Relaxed surfaces of Pb2Ir2O7 (Fd-3m)

Miller indices refer to the conventional cell with roughly a = 10.3 Å. A slab's termination, or an adsorbate's site, needn't be the most stable one. Unless it was free, the lattice is the bulk crystal's, which may come from another functional.

A (331) slab (20 Ir, 70 O and 20 Pb atoms), relaxed in r2SCAN with the first 44 atoms held:
110
Lattice="7.2645 0 0 3.6323 15.8327 0 0 0 27.0094" pbc="T T F"
O 3.3 1.59 11.335
O 7.597 1.59 11.335
Ir 1.816 2.917 11.363
Pb 5.448 2.917 11.363
O 3.3 4.243 11.392
O 7.597 4.243 11.392
Pb 3.632 10.833 11.363
Pb 7.265 10.833 11.363
O 9.081 9.583 11.658
O 5.448 9.126 11.766
O 7.597 14.923 11.924
O 10.565 14.923 11.924
O 1.816 6.626 12.355
Ir 3.632 5.833 12.542
Ir 7.265 5.833 12.542
Pb 5.448 13.749 12.542
Ir 9.081 13.749 12.542
O 5.448 5.04 12.729
O 3.3 12.576 13.16
O 7.597 12.576 13.16
O 1.816 2.54 13.318
O 5.448 2.083 13.426
Pb 3.632 0.833 13.72
Pb 7.265 0.833 13.72
O 3.964 7.423 13.692
O 6.932 7.423 13.692
Ir 5.448 8.75 13.72
Pb 9.081 8.75 13.72
O 3.964 10.076 13.749
O 6.932 10.076 13.749
O 5.448 15.416 14.015
O 9.081 14.959 14.123
O 3.3 4.924 14.281
O 7.597 4.924 14.281
O 5.448 12.459 14.712
Ir 1.816 3.75 14.899
Pb 5.448 3.75 14.899
Ir 3.632 11.666 14.899
Ir 7.265 11.666 14.899
O 9.081 10.873 15.086
O 3.3 2.576 15.517
O 7.597 2.576 15.517
O 5.448 8.374 15.675
O 1.816 7.916 15.783
O 3.211 3.386 7.346
O 7.661 3.329 7.396
Pb 5.596 1.915 7.77
Ir 1.871 2.292 8.03
O 3.084 0.933 8.529
O 1.809 6.26 8.543
O 0.384 1.057 8.584
O 5.455 6.662 8.663
Pb 5.282 13.025 8.847
Pb 3.667 5.096 8.966
Pb 7.244 5.071 8.981
O 7.693 11.653 9.144
O 7.83 14.355 9.062
O 5.443 3.631 9.183
O 3.242 11.728 9.173
Ir 9.023 12.921 9.249
O 10.531 14.249 9.179
O 1.822 3.469 9.497
O 3.986 8.999 9.661
O 6.906 8.995 9.659
O 5.447 0.832 9.999
Pb 9.079 7.919 10.048
Ir 3.63 0.021 10.189
Ir 7.269 0.022 10.21
Ir 5.45 7.885 10.177
O 5.455 15.028 10.377
O 3.984 6.7 10.826
O 6.913 6.693 10.823
O 5.454 12.155 10.91
O 9.076 12.465 11.088
O 3.959 0.027 16.039
O 6.964 0.014 16.034
Pb 3.677 6.627 15.986
Pb 7.215 6.63 15.981
O 3.322 13.25 16.034
O 7.598 13.255 16.062
Ir 9.096 14.559 16.062
Pb 5.471 14.557 16.171
O 1.814 4.899 16.606
O 3.911 10.802 16.617
O 6.96 10.797 16.62
O 5.452 5.196 16.699
Ir 3.587 1.606 17.145
Ir 7.318 1.598 17.143
O 5.453 2.316 17.055
O 1.825 0.836 17.33
Ir 5.437 9.803 17.344
Pb 9.059 9.757 17.341
O 9.184 14.24 17.971
O 3.999 8.877 18.201
Pb 3.598 12.586 18.237
O 6.874 8.898 18.253
O 5.237 13.934 18.323
O 3.264 3.006 18.391
O 7.632 2.993 18.397
Ir 1.814 4.253 18.511
Pb 7.273 12.679 18.53
Pb 5.447 4.2 18.688
O 1.808 7.757 18.738
O 5.378 11.162 18.701
Ir 3.626 7.209 18.922
Ir 7.254 7.216 18.933
O 9.238 11.382 18.89
O 3.23 5.406 19.137
O 7.655 5.412 19.099
O 5.439 6.716 19.194
